Relaxed structures from a DFT study of C on O's site next to C on O's site in Ga2O3 (C2/m); at a 3-fold site of O

They can include metastable forms, forms that only their symmetry keeps from distorting, and reference structures, such as a clean host or a free molecule. Many lattices were held, and may come from another functional. Learned potentials proposed many of the starting structures, and made any amorphous part.

A supercell with the defect (2 C, 32 Ga and 46 O atoms, charge -2), relaxed in r2SCAN:
80
Lattice="-7.5171 -1.5199 5.6388 -6.1283 7.5996 -0.0022 -4.7395 -7.5996 -5.6432" pbc="T T T"
O -8.834 -3.025 -5.293
Ga -6.942 -6.052 -4.575
Ga -6.939 -3.03 -4.563
O -5.035 -6.054 -4.275
O -11.161 -1.512 -4.31
Ga -10.168 -3.03 -3.992
Ga -10.18 0.02 -4.003
Ga -4.019 -4.558 -3.948
O -7.252 -7.567 -3.41
O -7.281 -4.546 -3.411
O -7.288 -1.512 -3.414
O -9.744 -6.112 -2.238
O -9.716 -3.044 -2.22
O -3.492 -1.494 -2.194
O -9.747 0.026 -2.234
O -9.648 3.032 -2.195
Ga -12.956 -3.05 -1.658
Ga -6.833 1.526 -1.687
Ga -6.787 -4.514 -1.602
Ga -6.772 -1.54 -1.605
Ga -12.941 0.004 -1.639
O -11.957 -1.536 -1.376
O -5.791 0.054 -1.427
O -11.953 1.499 -1.364
O -5.853 3.061 -1.376
O -11.964 -4.568 -1.339
Ga -10.054 -7.627 -1.073
Ga -10.048 -4.588 -1.07
Ga -10.047 -1.501 -1.064
Ga -3.982 -3.033 -1.029
Ga -3.905 0.012 -1.024
Ga -10.055 1.527 -1.018
C -5.92 -3.032 -0.763
O -8.258 -4.755 -0.429
O -14.291 -3.055 -0.356
O -8.251 -1.351 -0.436
O -14.304 -0.062 -0.366
O -8.134 1.514 -0.368
O -1.991 0.061 -0.346
O -8.203 4.572 -0.347
O -10.265 -6.141 0.342
O -10.182 -3.052 0.34
O -16.361 -1.555 0.334
O -3.998 -1.324 0.424
O -10.251 0.005 0.361
O -4.081 1.582 0.359
O -10.134 2.871 0.429
C -6.337 -3.048 0.759
Ga -8.275 -3.046 1.024
Ga -8.33 -0.007 1.011
Ga -14.48 1.508 1.017
Ga -14.456 -1.539 1.053
Ga -8.338 3.021 1.058
Ga -8.337 6.107 1.063
O -12.532 -1.541 1.37
O -6.432 0.021 1.357
O -12.594 1.466 1.42
O -6.428 3.056 1.37
O -12.537 -4.541 1.464
Ga -5.469 -1.565 1.598
Ga -5.444 1.516 1.632
Ga -11.613 3.06 1.598
Ga -11.486 -3.03 1.678
Ga -11.553 -0.005 1.68
O -8.764 -4.585 2.19
O -8.737 -1.512 2.189
O -14.856 -0.017 2.184
O -8.639 1.494 2.227
O -8.669 4.564 2.214
O -11.046 0.017 3.448
O -11.097 3.032 3.407
O -11.104 6.065 3.404
Ga -8.237 -1.522 3.944
Ga -8.205 1.5 3.996
Ga -14.416 3.03 3.954
O -13.365 4.541 4.169
O -7.221 -0.026 4.27
Ga -11.446 1.539 4.579
Ga -11.446 4.55 4.557
O -9.541 1.555 5.299

A supercell with the defect (2 C, 32 Ga and 46 O atoms, charge -2), relaxed in HSE06:
80
Lattice="-7.5171 -1.5199 5.6388 -6.1283 7.5996 -0.0022 -4.7395 -7.5996 -5.6432" pbc="T T T"
O -8.832 -3.025 -5.282
Ga -6.939 -6.053 -4.573
Ga -6.935 -3.031 -4.562
O -5.031 -6.058 -4.281
O -11.161 -1.514 -4.312
Ga -4.026 -4.562 -3.956
Ga -10.177 -3.03 -3.995
Ga -10.187 0.017 -4.005
O -7.231 -7.568 -3.407
O -7.251 -4.546 -3.409
O -7.257 -1.514 -3.414
O -9.766 -6.111 -2.241
O -9.734 -3.043 -2.225
O -3.518 -1.493 -2.202
O -9.767 0.026 -2.238
O -9.674 3.029 -2.203
Ga -12.948 -3.05 -1.654
Ga -6.829 1.525 -1.684
Ga -6.894 4.551 -1.677
Ga -6.782 -4.521 -1.596
Ga -6.768 -1.538 -1.6
Ga -12.935 0 -1.637
O -11.958 -1.537 -1.372
O -5.797 0.055 -1.419
O -11.957 1.494 -1.359
O -5.86 3.06 -1.372
O -11.963 -4.566 -1.339
Ga -10.056 -7.626 -1.074
Ga -10.044 -4.587 -1.073
Ga -10.044 -1.499 -1.068
Ga -3.985 -3.035 -1.042
Ga -3.91 0.01 -1.024
Ga -10.058 1.527 -1.017
C -5.92 -3.033 -0.761
O -8.261 -4.765 -0.438
O -14.292 -3.055 -0.368
O -8.253 -1.342 -0.446
O -14.306 -0.068 -0.378
O -1.997 0.065 -0.356
O -8.137 1.516 -0.378
O -8.213 4.573 -0.358
O -16.36 -1.558 0.345
O -10.26 -6.144 0.352
O -10.172 -3.053 0.351
O -3.996 -1.314 0.434
O -10.248 0.003 0.371
O -4.079 1.588 0.371
O -10.131 2.862 0.44
C -6.337 -3.047 0.756
Ga -8.272 -3.045 1.037
Ga -8.327 -0.007 1.011
Ga -14.475 1.51 1.018
Ga -14.453 -1.539 1.054
Ga -8.341 3.019 1.062
Ga -8.34 6.107 1.066
O -12.526 -4.543 1.446
O -12.525 -1.54 1.364
O -6.428 0.026 1.353
O -12.588 1.465 1.411
O -6.426 3.057 1.364
Ga -5.475 -1.559 1.591
Ga -5.45 1.519 1.63
Ga -11.617 3.058 1.594
Ga -11.491 -3.031 1.67
Ga -11.557 -0.005 1.677
O -8.739 -4.586 2.198
O -8.712 -1.509 2.196
O -14.828 -0.017 2.185
O -8.618 1.494 2.232
O -8.65 4.564 2.218
O -11.073 0.017 3.447
O -11.127 3.034 3.408
O -11.135 6.065 3.403
Ga -8.231 -1.518 3.951
Ga -8.198 1.503 3.999
O -13.376 4.543 4.185
O -7.226 -0.022 4.278
Ga -11.449 1.539 4.579
Ga -11.451 4.551 4.556
O -9.542 1.558 5.288

A supercell with the defect (2 C, 32 Ga and 46 O atoms, charge -2), relaxed in PBEsol:
80
Lattice="-7.5171 -1.5199 5.6388 -6.1283 7.5996 -0.0022 -4.7395 -7.5996 -5.6432" pbc="T T T"
O -8.834 -3.025 -5.294
Ga -6.94 -6.052 -4.572
Ga -6.935 -3.03 -4.562
O -5.032 -6.053 -4.275
O -11.16 -1.512 -4.316
Ga -10.171 -3.029 -3.992
Ga -10.182 0.02 -4.002
Ga -4.016 -4.558 -3.947
O -7.257 -7.567 -3.409
O -7.282 -4.544 -3.409
O -7.289 -1.514 -3.413
O -9.739 -6.113 -2.239
O -9.711 -3.044 -2.222
O -3.484 -1.494 -2.193
O -9.741 0.026 -2.235
O -9.639 3.032 -2.196
Ga -12.953 -3.05 -1.658
Ga -6.833 1.526 -1.687
Ga -6.782 -4.513 -1.604
Ga -6.768 -1.541 -1.607
Ga -12.938 0.003 -1.64
O -11.957 -1.536 -1.378
O -5.793 0.054 -1.43
O -11.954 1.499 -1.364
O -5.858 3.062 -1.375
O -11.965 -4.568 -1.335
Ga -10.056 -7.628 -1.075
Ga -10.046 -4.587 -1.073
Ga -10.045 -1.501 -1.067
Ga -3.986 -3.033 -1.032
Ga -3.907 0.012 -1.025
Ga -10.054 1.528 -1.021
C -5.922 -3.031 -0.756
O -8.256 -4.755 -0.429
O -14.29 -3.055 -0.356
O -8.249 -1.351 -0.436
O -14.302 -0.063 -0.366
O -8.134 1.515 -0.367
O -1.993 0.061 -0.344
O -8.206 4.572 -0.346
O -10.264 -6.141 0.34
O -10.179 -3.052 0.34
O -16.361 -1.556 0.333
O -4.001 -1.325 0.425
O -10.252 0.005 0.36
O -4.083 1.583 0.36
O -10.136 2.871 0.429
C -6.335 -3.048 0.752
Ga -8.27 -3.047 1.028
Ga -8.331 -0.008 1.015
Ga -14.478 1.508 1.018
Ga -14.454 -1.54 1.056
Ga -8.34 3.021 1.061
Ga -8.339 6.107 1.066
O -12.527 -1.542 1.369
O -6.431 0.021 1.357
O -12.592 1.467 1.424
O -6.428 3.056 1.371
O -12.532 -4.541 1.472
Ga -5.474 -1.566 1.599
Ga -5.446 1.517 1.633
Ga -11.617 3.061 1.6
Ga -11.482 -3.031 1.68
Ga -11.553 -0.006 1.681
O -8.773 -4.586 2.189
O -8.746 -1.512 2.189
O -14.86 -0.018 2.184
O -8.644 1.494 2.229
O -8.674 4.564 2.216
O -11.042 0.018 3.448
O -11.095 3.034 3.407
O -11.103 6.064 3.403
Ga -8.24 -1.522 3.943
Ga -8.203 1.5 3.996
Ga -14.421 3.03 3.953
O -13.37 4.54 4.16
O -7.224 -0.027 4.271
Ga -11.448 1.54 4.576
Ga -11.449 4.55 4.555
O -9.541 1.556 5.299

A supercell with the defect (2 C, 32 Ga and 46 O atoms, charge -2), relaxed in RPBE:
80
Lattice="-7.5171 -1.5199 5.6388 -6.1283 7.5996 -0.0022 -4.7395 -7.5996 -5.6432" pbc="T T T"
O -8.845 -3.024 -5.31
Ga -6.95 -6.049 -4.562
Ga -6.947 -3.029 -4.553
O -5.04 -6.046 -4.26
O -11.163 -1.51 -4.313
Ga -10.164 -3.029 -3.991
Ga -10.176 0.025 -4.004
Ga -4.007 -4.552 -3.939
O -7.304 -7.564 -3.401
O -7.338 -4.542 -3.402
O -7.343 -1.513 -3.404
O -9.693 -6.115 -2.246
O -9.666 -3.044 -2.23
O -3.44 -1.496 -2.191
O -9.695 0.028 -2.244
O -9.592 3.038 -2.194
Ga -12.96 -3.051 -1.659
Ga -6.838 1.526 -1.69
Ga -6.784 -4.504 -1.61
Ga -6.767 -1.545 -1.611
Ga -12.944 0.008 -1.64
O -5.783 0.054 -1.45
O -11.95 -1.535 -1.397
O -11.946 1.505 -1.379
O -5.852 3.064 -1.383
O -11.962 -4.57 -1.336
Ga -10.046 -7.63 -1.085
Ga -10.04 -4.587 -1.082
Ga -10.039 -1.502 -1.077
Ga -3.986 -3.032 -1.026
Ga -3.897 0.013 -1.03
Ga -10.044 1.529 -1.03
C -5.919 -3.03 -0.758
O -8.248 -4.751 -0.421
O -8.242 -1.357 -0.428
O -14.293 -0.061 -0.352
O -8.122 1.514 -0.353
O -14.28 -3.055 -0.341
O -1.979 0.06 -0.331
O -8.192 4.574 -0.331
O -10.278 -6.139 0.327
O -10.193 -3.054 0.325
O -16.371 -1.557 0.318
O -10.263 0.006 0.346
O -4.092 1.581 0.346
O -4.009 -1.329 0.417
O -10.143 2.877 0.421
C -6.337 -3.05 0.753
Ga -8.271 -3.048 1.022
Ga -8.341 -0.009 1.023
Ga -14.488 1.507 1.024
Ga -14.463 -1.541 1.067
Ga -8.346 3.022 1.07
Ga -8.345 6.107 1.075
O -12.533 -1.545 1.377
O -6.439 0.015 1.372
O -12.601 1.465 1.444
O -6.434 3.055 1.39
O -12.547 -4.537 1.513
Ga -5.473 -1.576 1.606
Ga -5.441 1.512 1.633
Ga -11.617 3.065 1.604
Ga -11.47 -3.031 1.687
Ga -11.546 -0.007 1.684
O -8.817 -4.584 2.187
O -8.793 -1.518 2.187
O -14.911 -0.018 2.191
O -8.689 1.492 2.237
O -8.718 4.564 2.223
O -10.991 0.018 3.442
O -11.042 3.033 3.397
O -11.047 6.063 3.395
Ga -8.249 -1.527 3.934
Ga -14.432 3.03 3.946
Ga -8.209 1.495 3.997
O -13.355 4.537 4.119
O -7.217 -0.033 4.256
Ga -11.438 4.549 4.546
Ga -11.439 1.541 4.565
O -9.532 1.557 5.314
